Relaxed surfaces of ReCuNaCl6 (P21)

Miller indices refer to the conventional cell with roughly a = 6.4 Å, b = 6.0 Å, c = 11.2 Å, beta = 90.1°. A slab's termination, or an adsorbate's site, needn't be the most stable one. Unless it was free, the lattice is the bulk crystal's, which may come from another functional.

A (001) slab (24 Cl, 4 Cu, 4 Na and 4 Re atoms), relaxed in r2SCAN+rVV10 with the first 12 atoms held:
36
Lattice="8.6382 0 0 -0.4726 8.6252 0 0 0 24.2415" pbc="T T F"
Cl 3.425 2.75 10.916
Cl 7.507 7.062 10.916
Cl 6.973 3.83 11.003
Cl 2.417 8.143 11.003
Na 7.624 1.167 11.073
Na 3.068 5.48 11.073
Cl 5.957 0.703 13.238
Na 3.262 1.207 13.168
Cl 1.402 5.015 13.238
Na 7.345 5.52 13.168
Cl 0.517 1.414 13.326
Cl 4.6 5.726 13.326
Cl 3.436 2.685 7.488
Cl 7.518 6.999 7.489
Cl 7.273 3.683 7.642
Cl 2.718 7.995 7.643
Cu 1.517 3.267 8.449
Cu 5.597 7.579 8.448
Cl 0.812 1.219 9.077
Cl 4.895 5.531 9.077
Cl 5.576 0.926 9.248
Re 3.196 1.055 9.207
Cl 1.02 5.238 9.248
Re 7.279 5.368 9.207
Re 7.476 1.093 15.034
Cl 7.217 3.462 14.992
Re 2.92 5.405 15.034
Cl 2.661 7.774 14.992
Cl 3.212 3.034 15.164
Cl 7.295 7.347 15.165
Cu 5.22 3.84 15.797
Cu 0.665 8.158 15.796
Cl 5.792 0.998 16.599
Cl 1.238 5.31 16.6
Cl 0.451 1.42 16.754
Cl 4.536 5.731 16.752

A (001) slab (24 Cl, 4 Cu, 4 Na and 4 Re atoms), relaxed in r2SCAN+rVV10 with the first 18 atoms held:
36
Lattice="8.6382 0 0 -0.4726 8.6252 0 0 0 24.2415" pbc="T T F"
Cl 3.436 2.685 6.238
Cl 7.518 6.999 6.239
Cl 7.273 3.683 6.392
Cl 2.718 7.995 6.393
Cu 1.517 3.267 7.199
Cu 5.597 7.579 7.198
Cl 0.812 1.219 7.827
Cl 4.895 5.531 7.827
Cl 5.576 0.926 7.998
Re 3.196 1.055 7.957
Cl 1.02 5.238 7.998
Re 7.279 5.368 7.957
Cl 3.425 2.75 9.666
Cl 7.507 7.062 9.666
Na 7.624 1.167 9.823
Cl 6.973 3.83 9.753
Na 3.068 5.48 9.823
Cl 2.417 8.143 9.753
Na 3.262 1.177 11.899
Na 7.342 5.491 11.898
Cl 5.961 1.093 12.051
Cl 0.555 1.193 12.078
Cl 1.404 5.414 12.056
Cl 4.635 5.512 12.082
Re 7.563 1.156 13.814
Cl 7.485 3.527 13.84
Re 3.006 5.469 13.819
Cl 2.928 7.841 13.85
Cl 3.083 3.1 13.863
Cl 7.17 7.411 13.866
Cu 5.29 3.326 14.746
Cu 0.738 7.634 14.741
Cl 0.599 1.108 15.477
Cl 5.875 1.213 15.462
Cl 4.682 5.423 15.481
Cl 1.319 5.522 15.468

A (001) slab (24 Cl, 4 Cu, 4 Na and 4 Re atoms), relaxed in HSE06+D4 with the first 18 atoms held:
36
Lattice="8.6382 0 0 -0.4726 8.6252 0 0 0 24.2415" pbc="T T F"
Cl 3.436 2.685 6.238
Cl 7.518 6.999 6.239
Cl 7.273 3.683 6.392
Cl 2.718 7.995 6.393
Cu 1.517 3.267 7.199
Cu 5.597 7.579 7.198
Cl 0.812 1.219 7.827
Cl 4.895 5.531 7.827
Cl 5.576 0.926 7.998
Re 3.196 1.055 7.957
Cl 1.02 5.238 7.998
Re 7.279 5.368 7.957
Cl 3.425 2.75 9.666
Cl 7.507 7.062 9.666
Na 7.624 1.167 9.823
Cl 6.973 3.83 9.753
Na 3.068 5.48 9.823
Cl 2.417 8.143 9.753
Na 3.26 1.176 11.913
Na 7.343 5.489 11.913
Cl 5.966 1.066 12.068
Cl 0.543 1.219 12.097
Cl 1.41 5.378 12.068
Cl 4.625 5.531 12.097
Re 7.557 1.151 13.821
Re 3.002 5.463 13.821
Cl 3.095 3.107 13.874
Cl 7.461 3.508 13.855
Cl 7.179 7.42 13.874
Cl 2.905 7.82 13.855
Cu 5.286 3.317 14.886
Cu 0.731 7.63 14.886
Cl 0.576 1.152 15.49
Cl 5.886 1.154 15.472
Cl 1.33 5.466 15.472
Cl 4.659 5.464 15.489

A (001) slab with CO added as an adsorbate (1 C, 24 Cl, 4 Cu, 4 Na, 1 O and 4 Re atoms), relaxed in HSE06+D4 with the first 18 atoms held:
38
Lattice="8.6382 0 0 -0.4726 8.6252 0 0 0 24.2415" pbc="T T F"
Cl 3.436 2.685 6.238
Cl 7.518 6.999 6.239
Cl 7.273 3.683 6.392
Cl 2.718 7.995 6.393
Cu 1.517 3.267 7.199
Cu 5.597 7.579 7.198
Cl 0.812 1.219 7.827
Cl 4.895 5.531 7.827
Cl 5.576 0.926 7.998
Re 3.196 1.055 7.957
Cl 1.02 5.238 7.998
Re 7.279 5.368 7.957
Cl 3.425 2.75 9.666
Cl 7.507 7.062 9.666
Na 7.624 1.167 9.823
Cl 6.973 3.83 9.753
Na 3.068 5.48 9.823
Cl 2.417 8.143 9.753
Na 7.376 5.275 11.949
Cl 5.944 1.108 12.026
Na 3.212 1.386 11.958
Cl 0.498 1.652 12.117
Cl 1.457 5.08 12.108
Cl 4.647 5.555 12.062
Cl 7.438 7.467 13.497
Cl 2.728 7.845 13.56
Re 7.516 1.144 13.791
Re 3.045 5.531 13.794
Cl 7.153 3.473 14.138
Cl 3.397 3.214 14.165
Cu 0.734 7.674 14.877
Cl 5.892 0.674 15.338
Cl 4.716 5.953 15.377
Cl 0.54 1.159 15.482
Cl 1.392 5.546 15.482
Cu 5.294 3.673 15.615
C 5.447 3.078 17.349
O 5.553 2.723 18.41
